Relaxed structures: P63/mmc Sm(0001) on Fd-3m LaMg2(111)

3 cells of Sm(0001) on 1 of LaMg2(111), with [01-10] along [10-1]; the film is strained by −1.5% and −1.5% in the plane and +1.0% along its normal. The learned potential PET-MAD placed the film on the substrate, for up to three pairs of terminations. DFT then relaxed up to 6 Å on each side of the interface, with the rest of the substrate held and the rest of the film rigid, and the same atoms of each slab alone.

The interface (La6Mg12Sm12), relaxed in r2SCAN+rVV10:
30
Lattice="6.1934 0 0 -3.0967 5.3637 0 0 0 38.4" pbc="T T F"
La 3.088 5.355 7.138
Mg -0.007 3.571 7.463
La 3.099 1.789 8.233
Mg 0.001 1.787 10.075
Mg -1.55 4.466 10.08
Mg 1.547 4.468 10.075
La 3.097 1.788 11.959
Mg 0 0 12.592
La 0 3.576 13.224
Mg 1.548 0.894 15.12
Mg 4.645 0.894 15.12
Mg 3.097 3.576 15.12
La 0.011 3.575 16.877
Mg 3.097 1.795 17.622
La 6.181 0.021 18.345
Mg -1.532 2.702 20.095
Mg 1.539 2.711 20.091
Mg -0.007 5.356 20.094
Sm -3.09 5.363 22.31
Sm 3.094 1.797 22.922
Sm 0.008 3.578 22.938
Sm 4.218 0.008 25.645
Sm 1.01 1.728 25.635
Sm -2.086 3.644 25.647
Sm 3.103 1.768 28.604
Sm 0.006 3.556 28.604
Sm 3.103 5.343 28.604
Sm 5.169 1.765 31.417
Sm 2.072 3.552 31.417
Sm -1.025 5.34 31.417

The strained slab of P63/mmc Sm(0001) alone (Sm12), relaxed in r2SCAN+rVV10:
12
Lattice="6.1934 0 0 -3.0967 5.3637 0 0 0 21.6" pbc="T T F"
Sm -3.065 5.353 6.445
Sm 3.129 1.778 6.451
Sm 0.032 3.565 6.451
Sm 4.179 0.017 9.258
Sm 1.081 1.804 9.258
Sm -2.016 3.593 9.258
Sm 0.052 0.006 12.258
Sm 3.148 1.794 12.258
Sm 0.052 3.582 12.258
Sm 2.118 0.003 15.071
Sm -0.979 1.791 15.071
Sm 2.117 3.579 15.071

The interface (La6Mg12Sm12), relaxed in r2SCAN+rVV10:
30
Lattice="6.1934 0 0 -3.0967 5.3637 0 0 0 38.4" pbc="T T F"
Mg 1.529 2.679 7.235
Mg 4.638 2.681 7.237
Mg -0.012 5.352 7.239
La 3.082 5.359 9.027
Mg -0.005 3.571 9.683
La 3.091 1.791 10.235
Mg 0 1.788 12.159
Mg -1.548 4.47 12.159
Mg 1.548 4.47 12.159
La 3.097 1.788 14.055
Mg 0 0 14.687
La -0.006 3.581 15.309
Mg 1.557 0.919 17.192
Mg 4.621 0.905 17.189
Mg 3.101 3.562 17.194
La 0.006 3.587 19.254
Mg 3.091 1.803 19.819
La 6.173 0.007 20.099
Sm 2.217 0.021 22.652
Sm -1.102 1.932 22.657
Sm 2.001 3.474 22.674
Sm 0.017 0.023 25.447
Sm 3.11 1.813 25.543
Sm 0.013 3.605 25.566
Sm 5.16 1.781 28.515
Sm 2.064 3.568 28.515
Sm -1.033 5.356 28.515
Sm 1.033 1.777 31.328
Sm 4.129 3.565 31.328
Sm 1.033 5.353 31.328
